Relaxed structures from a DFT study of these cases:
- Mo(CO)6 adsorbed on a full inhibitor layer of butanoic acid (bound by nPrCOOH + NH2* → C4H7O2* + NH3; 4.3 per nm²) on amorphous Si3N4 with 4.3 NH2 and 4.3 NH per nm²
- the reaction [C4H7O2]* + Mo(CO)6 → [C4H7O2]Mo(CO)5* + CO at a full inhibitor layer of butanoic acid (bound by nPrCOOH + NH2* → C4H7O2* + NH3; 4.3 per nm²) on amorphous Si3N4 with 4.3 NH2 and 4.3 NH per nm²
- the reaction Mo(CO)6 → MoC6O6(NH2)* (in which the surface's Si-N bond parts, with what it took from the surface in brackets) at a full inhibitor layer of butanoic acid (bound by nPrCOOH + NH2* → C4H7O2* + NH3; 4.3 per nm²) on amorphous Si3N4 with 4.3 NH2 and 4.3 NH per nm²
- the reaction Mo(CO)6 → Mo(CO)5* + CO at a full inhibitor layer of butanoic acid (bound by nPrCOOH + NH2* → C4H7O2* + NH3; 4.3 per nm²) on amorphous Si3N4 with 4.3 NH2 and 4.3 NH per nm²
- Mo(CO)6 adsorbed on a full inhibitor layer of butanoic acid (bound by nPrCOOH + NH2* → C4H7O2* + NH3; 4.3 per nm²), less one molecule per cell, on amorphous Si3N4 with 4.3 NH2 and 4.3 NH per nm²
- the reaction [C4H7O2]* + Mo(CO)6 → [C4H7O2]Mo(CO)5* + CO at a full inhibitor layer of butanoic acid (bound by nPrCOOH + NH2* → C4H7O2* + NH3; 4.3 per nm²), less one molecule per cell, on amorphous Si3N4 with 4.3 NH2 and 4.3 NH per nm²
- the reaction Mo(CO)6 → Mo(CO)5* + CO at a full inhibitor layer of butanoic acid (bound by nPrCOOH + NH2* → C4H7O2* + NH3; 4.3 per nm²), less one molecule per cell, on amorphous Si3N4 with 4.3 NH2 and 4.3 NH per nm²
- the reaction Mo(CO)6 → MoC6O6(NH2)* (in which the surface's Si-N bond parts, with what it took from the surface in brackets) at a full inhibitor layer of butanoic acid (bound by nPrCOOH + NH2* → C4H7O2* + NH3; 4.3 per nm²), less one molecule per cell, on amorphous Si3N4 with 4.3 NH2 and 4.3 NH per nm²

They can include metastable forms and reference structures, such as a clean host or a free molecule. Learned potentials proposed many of the starting structures, and made any amorphous part.

A slab (C16H48N42O8Si31), relaxed in r2SCAN+rVV10 with the first 39 atoms held:
145
Lattice="10.7284 0 0 0.5929 10.8538 0 0 0 27.5" pbc="T T F"
H 2.188 4.547 6
H 5.754 2.33 6.18
H 10.494 4.261 6.169
H 3.997 7.335 6.398
H 6.981 8.052 6.417
H 3.483 2.948 6.589
H 6.258 10.457 6.727
H 5.228 4.859 6.786
Si 1.007 4.577 6.898
H 1.956 8.568 7.009
H 10.335 1.802 7.178
N 3.734 6.919 7.282
Si 5.192 1.868 7.478
N 3.711 2.662 7.536
N 8.811 6.255 7.483
H 2.967 10.382 7.474
N 5.474 0.144 7.553
H 8.732 0.884 7.605
H 11.187 8.916 7.608
N 0.959 6.191 7.706
Si 7.428 7.49 7.714
N 8.138 0.096 7.828
Si 4.791 5.75 7.882
Si 2.231 7.385 7.867
N 10.335 8.554 8.019
N 1.193 3.546 8.275
Si 10.277 6.88 8.401
N 3.258 10.443 8.433
Si 10.619 2.415 8.501
N 6.178 6.616 8.522
Si 6.697 0.455 8.707
N 6.376 2.136 8.839
Si 2.889 3.427 8.774
Si 9.291 9.658 8.783
Si 8.696 4.95 8.914
N 7.897 8.588 8.904
N 9.094 3.269 8.985
N 3.942 4.813 9.137
N 2.371 7.853 9.543
Si 2.263 0.798 9.617
N 0.544 1.15 9.573
Si 3.476 9.263 9.641
Si 7.491 3.033 9.836
N 9.8 5.96 9.779
N 7.271 4.741 9.887
N 3.09 2.265 9.993
N 4.976 8.648 10.03
Si 6.635 8.921 10.034
Si 6.418 6.199 10.214
N 7.109 10.532 10.339
N 9.653 10.53 10.306
Si 3.934 5.084 10.831
N 3.407 10.565 10.816
Si 10.527 0.272 10.908
Si 1.97 7.066 11.107
N 7.022 7.593 11.093
N 5.005 6.287 11.233
N 2.309 5.336 11.286
Si 10.038 5.745 11.439
N 7.754 2.46 11.462
Si 8.439 10.319 11.496
Si 3.665 2.449 11.614
Si 4.71 7.939 11.639
N 0.96 9.686 11.622
N 4.658 3.793 11.652
N 11.11 7.052 11.731
N 10.524 4.097 11.772
N 3.037 7.995 12.145
N 4.741 1.251 12.186
N 10.47 1.365 12.29
Si 9.412 2.789 12.293
Si 1.436 4.221 12.311
N 8.964 8.845 12.336
Si 4.361 10.704 12.27
Si 10.64 8.558 12.426
Si 6.445 1.702 12.489
N 8.718 6.005 12.485
Si 7.945 7.49 12.497
N 2.22 2.692 12.555
H 4.883 4.107 12.595
N 5.265 9.281 12.621
N 7.408 0.365 12.881
Si 2.132 9.355 12.854
Si 1.271 1.401 13.221
H 8.569 5.286 13.192
N 2.921 10.836 13.331
H 5.536 9.147 13.585
H 7.831 10.67 13.711
O 1.232 4.891 13.849
O 6.246 2.674 13.864
N 8.993 3.354 13.85
O 7.007 7.539 13.894
N 0.858 8.774 13.867
H 8.262 2.948 14.408
H 9.735 3.736 14.422
O 3.401 5.115 14.383
H 0.927 8.086 14.602
H 9.759 0.14 14.722
C 2.23 5.169 14.701
O 0.908 1.914 14.751
C 5.788 2.097 15.004
O 5.65 0.899 15.116
C 7.581 7.597 15.12
O 8.778 7.587 15.279
H 4.919 3.905 15.645
H 3.433 7.624 15.589
C 9.881 0.549 15.726
C 10.662 1.824 15.686
H 5.785 8.387 15.898
H 0.827 6.145 15.955
C 5.529 3.106 16.082
C 1.709 5.503 16.069
H 8.899 0.768 16.153
H 6.028 6.69 16.192
C 6.543 7.659 16.205
H 1.487 10.236 16.201
H 3.422 1.24 16.337
H 6.499 3.566 16.313
O 10.527 2.725 16.479
H 1.306 4.56 16.461
H 10.691 9.425 16.495
C 3.053 7.564 16.613
C 11.21 10.381 16.609
H 2.821 2.85 16.723
H 2.15 8.175 16.677
H 3.656 5.518 16.965
C 2.744 6.122 16.993
H 8.37 9.633 16.954
C 3.454 2.036 17.084
C 4.882 2.513 17.326
H 3.797 8.01 17.276
H 6.745 10.131 17.422
C 7.099 7.997 17.578
H 5.498 1.685 17.688
C 7.561 9.447 17.663
H 7.927 7.321 17.809
H 3.008 1.654 18.004
H 2.371 6.084 18.019
H 4.889 3.275 18.11
C 11.281 10.778 18.076
H 0.504 0.86 18.213
H 6.319 7.811 18.322
H 9.688 0.064 18.491
H 7.929 9.689 18.661
H 1.055 10.005 18.66

A slab (C16H48N42O8Si31), relaxed in r2SCAN+rVV10 with the first 39 atoms held:
145
Lattice="10.7284 0 0 0.5929 10.8538 0 0 0 27.5" pbc="T T F"
H 2.188 4.547 6
H 5.754 2.33 6.18
H 10.494 4.261 6.169
H 3.997 7.335 6.398
H 6.981 8.052 6.417
H 3.483 2.948 6.589
H 6.258 10.457 6.727
H 5.228 4.859 6.786
Si 1.007 4.577 6.898
H 1.956 8.568 7.009
H 10.335 1.802 7.178
N 3.734 6.919 7.282
Si 5.192 1.868 7.478
N 3.711 2.662 7.536
N 8.811 6.255 7.483
H 2.967 10.382 7.474
N 5.474 0.144 7.553
H 8.732 0.884 7.605
H 11.187 8.916 7.608
N 0.959 6.191 7.706
Si 7.428 7.49 7.714
N 8.138 0.096 7.828
Si 4.791 5.75 7.882
Si 2.231 7.385 7.867
N 10.335 8.554 8.019
N 1.193 3.546 8.275
Si 10.277 6.88 8.401
N 3.258 10.443 8.433
Si 10.619 2.415 8.501
N 6.178 6.616 8.522
Si 6.697 0.455 8.707
N 6.376 2.136 8.839
Si 2.889 3.427 8.774
Si 9.291 9.658 8.783
Si 8.696 4.95 8.914
N 7.897 8.588 8.904
N 9.094 3.269 8.985
N 3.942 4.813 9.137
N 2.371 7.853 9.543
Si 2.261 0.799 9.612
N 0.54 1.14 9.561
Si 3.48 9.263 9.638
Si 7.497 3.029 9.832
N 9.798 5.963 9.785
N 7.274 4.74 9.893
N 3.087 2.264 9.993
N 4.98 8.652 10.041
Si 6.642 8.916 10.04
Si 6.417 6.197 10.213
N 7.107 10.529 10.346
N 9.646 10.519 10.314
Si 3.926 5.091 10.829
N 3.406 10.565 10.808
Si 10.525 0.263 10.898
Si 1.961 7.072 11.108
N 7.039 7.581 11.084
N 5.003 6.291 11.231
N 2.298 5.341 11.284
N 7.774 2.445 11.446
Si 10.029 5.751 11.45
Si 8.431 10.33 11.519
Si 3.668 2.451 11.613
N 4.651 3.799 11.633
Si 4.698 7.939 11.642
N 0.954 9.679 11.622
N 11.105 7.056 11.745
N 10.508 4.101 11.781
N 3.03 7.995 12.147
N 4.744 1.254 12.189
N 10.488 1.359 12.267
Si 9.417 2.765 12.286
Si 1.425 4.219 12.299
Si 4.37 10.704 12.252
Si 10.631 8.566 12.436
N 8.951 8.845 12.357
Si 6.451 1.716 12.489
N 2.213 2.697 12.545
N 8.742 6.028 12.536
Si 7.924 7.496 12.513
H 4.946 4.096 12.559
N 5.269 9.275 12.628
Si 2.13 9.359 12.849
N 7.398 0.376 12.906
Si 1.284 1.386 13.19
H 8.512 5.28 13.187
N 2.935 10.83 13.313
H 5.362 9.158 13.629
O 6.262 2.827 13.737
H 7.849 10.668 13.741
N 9.026 3.274 13.884
O 1.226 4.846 13.865
O 6.965 7.383 13.885
N 0.86 8.791 13.881
H 9.855 3.584 14.38
O 3.361 5.363 14.355
H 8.523 2.623 14.471
H 0.962 8.099 14.608
O 0.763 1.715 14.746
C 2.202 5.257 14.685
C 5.919 2.419 14.981
C 6.938 8.104 15.023
O 7.574 9.117 15.187
O 5.785 1.253 15.264
H 5.218 6.957 15.524
H 4.844 4.09 15.609
O 2.737 2.316 15.66
H 6.576 4.282 15.715
H 5.063 10.168 15.692
C 1.579 1.998 15.783
H 3.719 9.018 15.847
C 5.761 3.577 15.919
H 0.814 6.26 15.931
C 6.016 7.494 16.047
C 1.656 5.568 16.054
H 1.204 4.644 16.433
C 4.531 9.518 16.387
H 6.605 6.722 16.56
H 3.114 7.023 16.624
H 10.699 2.553 17.033
C 2.683 6.106 17.031
C 5.471 8.512 17.041
C 0.847 1.895 17.093
H 3.507 5.391 17.112
H 4.072 10.175 17.13
H 0.427 0.885 17.153
H 7.356 1.749 17.31
C 5.714 3.161 17.38
H 4.938 2.401 17.496
H 6.306 9.043 17.505
H 7.835 3.389 17.778
H 4.952 7.969 17.837
C 7.053 2.63 17.879
H 5.41 4.023 17.982
H 2.196 3.187 18.143
C 1.706 2.222 18.301
H 1.27 7.108 18.339
H 2.515 1.491 18.373
C 2.08 6.378 18.402
H 1.666 5.466 18.84
H 7.003 2.345 18.932
H 2.827 6.768 19.095
H 10.83 2.997 19.538
C 0.893 2.244 19.587
H 0.413 1.279 19.768
H 1.519 2.473 20.45

A slab (C16H48N42O8Si31), relaxed in r2SCAN+rVV10 with the first 39 atoms held:
145
Lattice="10.7284 0 0 0.5929 10.8538 0 0 0 27.5" pbc="T T F"
H 2.188 4.547 6
H 5.754 2.33 6.18
H 10.494 4.261 6.169
H 3.997 7.335 6.398
H 6.981 8.052 6.417
H 3.483 2.948 6.589
H 6.258 10.457 6.727
H 5.228 4.859 6.786
Si 1.007 4.577 6.898
H 1.956 8.568 7.009
H 10.335 1.802 7.178
N 3.734 6.919 7.282
Si 5.192 1.868 7.478
N 3.711 2.662 7.536
N 8.811 6.255 7.483
H 2.967 10.382 7.474
N 5.474 0.144 7.553
H 8.732 0.884 7.605
H 11.187 8.916 7.608
N 0.959 6.191 7.706
Si 7.428 7.49 7.714
N 8.138 0.096 7.828
Si 4.791 5.75 7.882
Si 2.231 7.385 7.867
N 10.335 8.554 8.019
N 1.193 3.546 8.275
Si 10.277 6.88 8.401
N 3.258 10.443 8.433
Si 10.619 2.415 8.501
N 6.178 6.616 8.522
Si 6.697 0.455 8.707
N 6.376 2.136 8.839
Si 2.889 3.427 8.774
Si 9.291 9.658 8.783
Si 8.696 4.95 8.914
N 7.897 8.588 8.904
N 9.094 3.269 8.985
N 3.942 4.813 9.137
N 2.371 7.853 9.543
Si 2.262 0.798 9.614
N 0.54 1.138 9.562
Si 3.48 9.262 9.638
Si 7.497 3.031 9.828
N 9.8 5.963 9.783
N 7.27 4.738 9.884
N 3.086 2.265 9.994
N 4.979 8.645 10.031
Si 6.639 8.917 10.038
Si 6.421 6.197 10.213
N 7.108 10.53 10.347
N 9.647 10.512 10.317
Si 3.927 5.094 10.829
N 3.411 10.565 10.811
Si 10.527 0.26 10.899
Si 1.958 7.075 11.111
N 7.045 7.583 11.081
N 5.007 6.291 11.233
N 2.302 5.344 11.293
N 7.773 2.449 11.443
Si 10.03 5.743 11.444
Si 8.431 10.323 11.516
Si 3.664 2.452 11.616
N 4.649 3.8 11.637
Si 4.696 7.94 11.638
N 0.957 9.677 11.625
N 10.518 4.097 11.774
N 11.101 7.054 11.753
N 3.03 8 12.146
N 4.745 1.258 12.191
N 10.485 1.359 12.266
Si 9.421 2.771 12.286
Si 1.43 4.22 12.31
Si 4.372 10.704 12.26
Si 10.632 8.566 12.446
N 8.949 8.848 12.379
Si 6.449 1.728 12.474
N 8.707 5.991 12.49
Si 7.935 7.478 12.502
N 2.216 2.696 12.552
H 4.943 4.102 12.562
N 5.272 9.277 12.611
N 7.399 0.388 12.896
Si 2.133 9.361 12.856
Si 1.279 1.388 13.196
H 8.6 5.314 13.243
N 2.938 10.834 13.321
H 5.517 9.126 13.581
O 6.269 2.822 13.743
H 7.847 10.706 13.74
N 9.036 3.285 13.882
O 1.208 4.848 13.864
O 6.961 7.513 13.873
N 0.857 8.805 13.887
H 9.855 3.61 14.382
O 3.291 5.5 14.409
H 8.517 2.657 14.477
H 0.932 8.14 14.641
O 0.751 1.693 14.748
C 2.117 5.399 14.682
C 5.898 2.403 14.971
C 7.4 7.31 15.137
O 5.749 1.231 15.237
O 8.535 6.988 15.398
H 6.302 9.68 15.45
H 4.785 4.027 15.631
H 6.518 4.274 15.729
H 0.492 6.317 15.674
H 5.358 7.319 15.741
C 1.546 1.907 15.822
O 2.625 2.44 15.758
C 5.724 3.543 15.925
C 1.457 5.881 15.95
H 2.8 7.544 16.113
C 6.329 7.625 16.138
C 6.343 9.14 16.398
H 1.203 4.982 16.527
C 2.309 6.83 16.783
H 4.23 9.404 16.798
H 0.641 0.365 16.922
H 7.299 9.411 16.854
H 4.021 5.531 16.986
C 0.894 1.42 17.084
H 6.527 7.079 17.061
H 10.654 1.928 17.178
H 7.324 1.669 17.27
C 5.192 9.61 17.273
C 5.7 3.103 17.38
H 1.65 7.413 17.433
H 5.26 10.687 17.427
H 4.915 2.353 17.501
C 3.355 6.112 17.621
H 7.831 3.302 17.73
C 7.043 2.552 17.847
H 5.417 3.959 17.999
H 2.705 1.102 18.173
H 3.959 6.817 18.195
H 5.202 9.117 18.247
C 1.746 1.604 18.327
H 2.88 5.425 18.326
H 1.981 2.665 18.451
H 7.01 2.265 18.9
H 1.444 10.845 19.466
C 1.06 1.058 19.571
H 0.107 1.564 19.75
H 1.68 1.189 20.458

A slab (C22H48MoN42O14Si31), relaxed in r2SCAN+rVV10 with the first 39 atoms held:
158
Lattice="10.7284 0 0 0.5929 10.8538 0 0 0 30" pbc="T T F"
H 2.188 4.547 6
H 5.754 2.33 6.18
H 10.494 4.261 6.169
H 3.997 7.335 6.398
H 6.981 8.052 6.417
H 3.483 2.948 6.589
H 6.258 10.457 6.727
H 5.228 4.859 6.786
Si 1.007 4.577 6.898
H 1.956 8.568 7.009
H 10.335 1.802 7.178
N 3.734 6.919 7.282
Si 5.192 1.868 7.478
N 3.711 2.662 7.536
N 8.811 6.255 7.483
H 2.967 10.382 7.474
N 5.474 0.144 7.553
H 8.732 0.884 7.606
H 11.187 8.916 7.608
N 0.959 6.191 7.706
Si 7.428 7.49 7.714
N 8.138 0.096 7.828
Si 4.791 5.75 7.882
Si 2.231 7.385 7.867
N 10.335 8.554 8.019
N 1.193 3.546 8.275
Si 10.277 6.88 8.401
N 3.258 10.443 8.433
Si 10.619 2.415 8.501
N 6.178 6.616 8.522
Si 6.697 0.455 8.707
N 6.376 2.136 8.839
Si 2.889 3.427 8.774
Si 9.291 9.658 8.783
Si 8.696 4.95 8.914
N 7.897 8.588 8.904
N 9.094 3.269 8.985
N 3.942 4.813 9.137
N 2.371 7.853 9.543
Si 2.249 0.793 9.618
N 0.528 1.137 9.575
Si 3.476 9.264 9.642
Si 7.485 3.033 9.844
N 9.804 5.962 9.785
N 7.276 4.746 9.894
N 3.074 2.26 9.985
N 4.973 8.647 10.022
Si 6.628 8.927 10.023
Si 6.419 6.204 10.214
N 7.116 10.529 10.329
N 9.662 10.482 10.325
Si 3.941 5.087 10.83
N 3.377 10.555 10.825
Si 10.513 0.28 10.93
Si 1.983 7.071 11.097
N 7.014 7.611 11.097
N 5.009 6.293 11.232
N 2.311 5.346 11.27
Si 10.042 5.758 11.449
N 7.746 2.457 11.468
Si 8.429 10.295 11.506
Si 3.665 2.457 11.594
N 4.673 3.789 11.625
Si 4.729 7.946 11.646
N 0.397 7.064 11.74
N 0.93 9.723 11.742
N 10.536 4.127 11.823
N 4.73 1.251 12.134
N 3.041 8.007 12.13
N 10.458 1.395 12.28
Si 9.397 2.806 12.304
Si 1.457 4.245 12.323
Si 4.348 10.722 12.276
N 8.963 8.827 12.398
Si 6.424 1.687 12.492
N 2.222 2.707 12.542
N 8.737 6.027 12.507
Si 7.916 7.483 12.518
Si 10.637 8.544 12.454
H 4.883 4.096 12.575
N 5.233 9.297 12.631
N 7.342 0.318 12.862
Si 2.166 9.35 12.889
Si 1.265 1.432 13.207
H 8.535 5.268 13.164
N 2.307 0.01 13.342
H 5.81 9.309 13.459
H 7.796 10.634 13.711
N 8.928 3.403 13.835
O 6.237 2.592 13.902
O 1.397 4.919 13.885
O 6.941 7.397 13.861
N 0.94 8.594 13.951
O 3.634 5.049 14.071
H 1.237 7.646 14.173
H 8.227 2.928 14.38
H 9.703 3.69 14.417
C 2.538 5.168 14.569
O 0.669 1.859 14.698
O 5.308 0.806 14.923
C 5.7 1.944 14.986
C 7.069 7.916 15.114
C 3.732 8.81 15.232
O 7.372 9.069 15.288
O 8.506 0.773 15.439
C 9.75 10.686 15.496
O 9.623 6.319 15.696
C 1.225 2.437 15.792
H 7.143 5.95 15.827
H 1.807 6.651 15.83
C 9.95 7.411 15.849
O 2.395 2.701 15.877
H 4.881 3.546 16.003
C 2.276 5.669 15.957
O 4.451 9.266 15.97
H 5.642 6.771 16.069
C 5.663 2.807 16.205
H 4.361 5.422 16.222
C 6.723 6.902 16.157
Mo 10.947 9.161 16.193
H 6.604 3.367 16.263
H 10.239 3.483 16.439
H 1.5 5.051 16.408
C 0.16 2.688 16.83
C 3.529 5.786 16.822
C 1.664 10.457 16.765
H 10.25 1.802 16.852
H 3.728 6.839 17.023
H 6.641 0.312 17.159
O 1.922 0.172 17.287
H 4.443 1.484 17.357
C 5.374 2.04 17.488
C 1.239 8.093 17.548
C 7.113 7.224 17.597
H 8.154 7.554 17.625
H 6.271 9.214 17.773
C 9.955 9.574 17.829
C 6.5 1.101 17.896
H 7.446 1.641 18
H 3.327 3.971 17.978
C 3.499 5.034 18.143
C 0.631 3.034 18.232
H 7.079 6.283 18.156
H 5.2 2.767 18.283
H 1.029 4.048 18.255
C 6.245 8.26 18.296
H 5.203 7.934 18.355
H 1.455 2.374 18.512
O 1.708 7.648 18.502
H 4.455 5.15 18.66
H 2.722 5.415 18.805
O 9.361 9.82 18.786
H 6.287 0.627 18.855
H 9.378 3.556 18.952
C 10.215 2.91 19.229
H 9.839 1.884 19.272
H 6.601 8.426 19.313
H 10.534 3.191 20.233

A slab (C21H48MoN42O13Si31), relaxed in r2SCAN+rVV10 with the first 39 atoms held:
156
Lattice="10.7284 0 0 0.5929 10.8538 0 0 0 30" pbc="T T F"
H 2.188 4.547 6
H 5.754 2.33 6.18
H 10.494 4.261 6.169
H 3.997 7.335 6.398
H 6.981 8.052 6.417
H 3.483 2.948 6.589
H 6.258 10.457 6.727
H 5.228 4.859 6.786
Si 1.007 4.577 6.898
H 1.956 8.568 7.009
H 10.335 1.802 7.178
N 3.734 6.919 7.282
Si 5.192 1.868 7.478
N 3.711 2.662 7.536
N 8.811 6.255 7.483
H 2.967 10.382 7.474
N 5.474 0.144 7.553
H 8.732 0.884 7.606
H 11.187 8.916 7.608
N 0.959 6.191 7.706
Si 7.428 7.49 7.714
N 8.138 0.096 7.828
Si 4.791 5.75 7.882
Si 2.231 7.385 7.867
N 10.335 8.554 8.019
N 1.193 3.546 8.275
Si 10.277 6.88 8.401
N 3.258 10.443 8.433
Si 10.619 2.415 8.501
N 6.178 6.616 8.522
Si 6.697 0.455 8.707
N 6.376 2.136 8.839
Si 2.889 3.427 8.774
Si 9.291 9.658 8.783
Si 8.696 4.95 8.914
N 7.897 8.588 8.904
N 9.094 3.269 8.985
N 3.942 4.813 9.137
N 2.371 7.853 9.543
Si 2.248 0.793 9.619
N 0.529 1.138 9.575
Si 3.476 9.264 9.641
Si 7.487 3.032 9.844
N 9.804 5.962 9.785
N 7.275 4.745 9.892
N 3.076 2.259 9.984
N 4.973 8.65 10.031
Si 6.63 8.925 10.025
Si 6.42 6.203 10.214
N 7.114 10.528 10.327
N 9.659 10.491 10.322
Si 3.943 5.084 10.831
N 3.372 10.553 10.826
Si 10.509 0.284 10.927
Si 1.982 7.062 11.097
N 7.023 7.604 11.09
N 5.009 6.292 11.232
N 2.312 5.34 11.272
Si 10.041 5.752 11.448
N 7.75 2.459 11.468
Si 8.428 10.302 11.505
Si 3.668 2.453 11.595
N 4.674 3.787 11.627
Si 4.726 7.944 11.649
N 0.397 7.058 11.737
N 0.921 9.718 11.731
N 10.536 4.12 11.814
N 4.731 1.247 12.138
N 3.039 7.999 12.14
N 10.462 1.391 12.283
Si 9.399 2.803 12.306
Si 1.454 4.235 12.322
Si 4.349 10.718 12.275
Si 10.635 8.538 12.45
N 8.965 8.827 12.386
Si 6.427 1.687 12.493
N 2.223 2.699 12.539
N 8.74 6.025 12.511
Si 7.921 7.484 12.512
H 4.889 4.093 12.575
N 5.241 9.295 12.626
N 7.349 0.324 12.863
Si 2.158 9.354 12.864
Si 1.27 1.424 13.21
H 8.545 5.274 13.179
N 2.902 10.848 13.346
H 5.692 9.3 13.529
H 7.784 10.617 13.696
N 8.942 3.401 13.84
O 6.241 2.611 13.888
O 1.38 4.901 13.886
O 6.955 7.383 13.865
N 0.953 8.574 13.943
O 3.613 5.059 14.09
H 1.233 7.617 14.148
H 8.232 2.933 14.381
H 9.722 3.664 14.427
C 2.512 5.153 14.584
O 0.685 1.848 14.705
O 5.303 0.86 14.96
C 5.713 1.993 14.994
C 6.939 8.1 15.009
O 7.359 9.232 15.07
O 8.561 0.802 15.402
C 9.813 10.721 15.46
C 1.27 2.373 15.811
H 5.249 7.236 15.8
O 2.433 2.673 15.862
O 9.238 6.537 15.913
H 1.682 6.567 15.866
H 4.9 3.6 16.004
C 2.226 5.622 15.978
C 9.752 7.566 15.96
H 6.699 6.343 16.126
C 6.288 7.356 16.12
C 5.708 2.886 16.193
H 6.636 3.47 16.197
H 4.328 5.503 16.244
Mo 10.974 9.177 16.164
H 1.497 4.946 16.425
C 1.884 10.33 16.534
H 10.245 3.269 16.572
C 3.472 5.811 16.842
H 5.473 9.912 16.813
H 10.408 1.586 16.938
C 0.247 2.519 16.907
O 2.839 10.844 16.904
H 3.606 6.874 17.043
H 6.782 0.429 17.199
H 4.571 1.564 17.43
C 5.492 2.148 17.507
C 1.149 8.036 17.547
C 6.37 8.046 17.475
H 7.386 8.424 17.623
H 4.343 8.792 17.579
C 5.364 9.179 17.614
C 10.11 9.745 17.824
C 6.659 1.254 17.901
H 7.596 1.817 17.926
H 3.381 3.984 17.994
C 3.488 5.055 18.161
C 0.776 2.859 18.287
H 5.328 2.895 18.287
H 1.177 3.871 18.295
H 6.198 7.298 18.254
H 1.613 2.196 18.525
O 1.519 7.537 18.518
H 5.481 9.701 18.564
H 4.436 5.225 18.677
H 2.691 5.387 18.826
O 9.59 10.084 18.796
H 6.509 0.827 18.893
H 9.57 3.398 19.109
C 10.408 2.735 19.338
H 10.019 1.716 19.388
H 10.781 3.003 20.327

A slab (C16H48N42O8Si31), relaxed in r2SCAN+rVV10 with the first 39 atoms held:
145
Lattice="10.7284 0 0 0.5929 10.8538 0 0 0 27.5" pbc="T T F"
H 2.188 4.547 6
H 5.754 2.33 6.18
H 10.494 4.261 6.169
H 3.997 7.335 6.398
H 6.981 8.052 6.417
H 3.483 2.948 6.589
H 6.258 10.457 6.727
H 5.228 4.859 6.786
Si 1.007 4.577 6.898
H 1.956 8.568 7.009
H 10.335 1.802 7.178
N 3.734 6.919 7.282
Si 5.192 1.868 7.478
N 3.711 2.662 7.536
N 8.811 6.255 7.483
H 2.967 10.382 7.474
N 5.474 0.144 7.553
H 8.732 0.884 7.605
H 11.187 8.916 7.608
N 0.959 6.191 7.706
Si 7.428 7.49 7.714
N 8.138 0.096 7.828
Si 4.791 5.75 7.882
Si 2.231 7.385 7.867
N 10.335 8.554 8.019
N 1.193 3.546 8.275
Si 10.277 6.88 8.401
N 3.258 10.443 8.433
Si 10.619 2.415 8.501
N 6.178 6.616 8.522
Si 6.697 0.455 8.707
N 6.376 2.136 8.839
Si 2.889 3.427 8.774
Si 9.291 9.658 8.783
Si 8.696 4.95 8.914
N 7.897 8.588 8.904
N 9.094 3.269 8.985
N 3.942 4.813 9.137
N 2.371 7.853 9.543
Si 2.26 0.795 9.616
N 0.538 1.141 9.563
Si 3.479 9.262 9.639
Si 7.491 3.032 9.838
N 9.807 5.954 9.783
N 7.274 4.743 9.891
N 3.079 2.264 9.993
N 4.976 8.643 10.029
Si 6.633 8.922 10.032
Si 6.414 6.198 10.211
N 7.106 10.531 10.339
N 9.644 10.519 10.316
Si 3.933 5.088 10.829
N 3.406 10.561 10.815
Si 10.519 0.274 10.9
Si 1.971 7.075 11.104
N 7.024 7.59 11.084
N 5.005 6.29 11.235
N 2.305 5.345 11.277
Si 10.046 5.752 11.446
N 7.763 2.462 11.464
Si 8.426 10.326 11.513
Si 3.668 2.452 11.608
N 4.664 3.792 11.629
Si 4.711 7.943 11.644
N 0.954 9.694 11.627
N 11.113 7.063 11.737
N 10.533 4.116 11.828
N 3.035 8.003 12.144
N 4.741 1.253 12.17
N 10.479 1.374 12.267
Si 9.413 2.78 12.299
Si 1.454 4.238 12.326
Si 4.368 10.706 12.266
Si 10.635 8.57 12.427
N 8.953 8.841 12.358
Si 6.44 1.707 12.491
N 8.738 6.02 12.504
Si 7.929 7.489 12.494
N 2.222 2.704 12.558
H 4.906 4.101 12.567
N 5.268 9.283 12.62
N 7.384 0.363 12.896
Si 2.131 9.364 12.853
Si 1.279 1.397 13.19
H 8.515 5.267 13.152
N 2.924 10.843 13.321
H 5.651 9.229 13.556
H 7.796 10.647 13.719
O 6.244 2.728 13.822
N 8.985 3.32 13.877
O 1.371 4.931 13.887
O 7.033 7.406 13.906
N 0.855 8.781 13.878
O 3.595 5.198 14.103
H 8.321 2.779 14.409
H 9.799 3.52 14.446
C 2.476 5.305 14.553
H 0.975 8.048 14.561
O 0.706 1.74 14.725
H 3.885 7.761 14.818
C 5.736 2.2 14.971
O 5.458 1.033 15.081
C 7.265 8.024 15.086
O 7.384 9.221 15.179
H 9.053 6.035 15.277
H 4.756 3.865 15.749
C 1.407 2.117 15.809
O 2.547 2.51 15.774
C 2.176 5.84 15.93
H 1.258 6.434 15.894
C 3.65 7.924 15.872
H 2.808 8.619 15.929
C 5.599 3.231 16.047
H 6.482 3.879 16.013
H 6.687 6.242 16.096
C 8.834 6.501 16.243
C 7.401 7.059 16.226
H 4.506 8.422 16.334
H 9.53 7.34 16.356
H 1.931 4.954 16.529
H 4.22 5.961 16.539
C 3.336 6.602 16.561
H 10.374 2.572 16.884
H 0.245 0.961 17.13
C 0.57 2.006 17.055
H 8.387 4.627 17.24
H 7.19 7.584 17.159
H 4.542 1.931 17.359
C 5.378 2.63 17.424
H 10.076 5.129 17.371
C 9.045 5.491 17.361
H 3.103 6.776 17.616
H 6.255 2.039 17.708
H 1.615 3.496 18.191
H 4.175 4.237 18.232
C 1.273 2.464 18.319
H 8.837 5.931 18.339
H 2.18 1.87 18.461
C 5.094 3.696 18.472
H 5.903 4.431 18.528
H 10.205 2.979 19.42
C 0.372 2.364 19.541
H 4.974 3.259 19.465
H 10.771 1.335 19.706
H 0.886 2.698 20.442
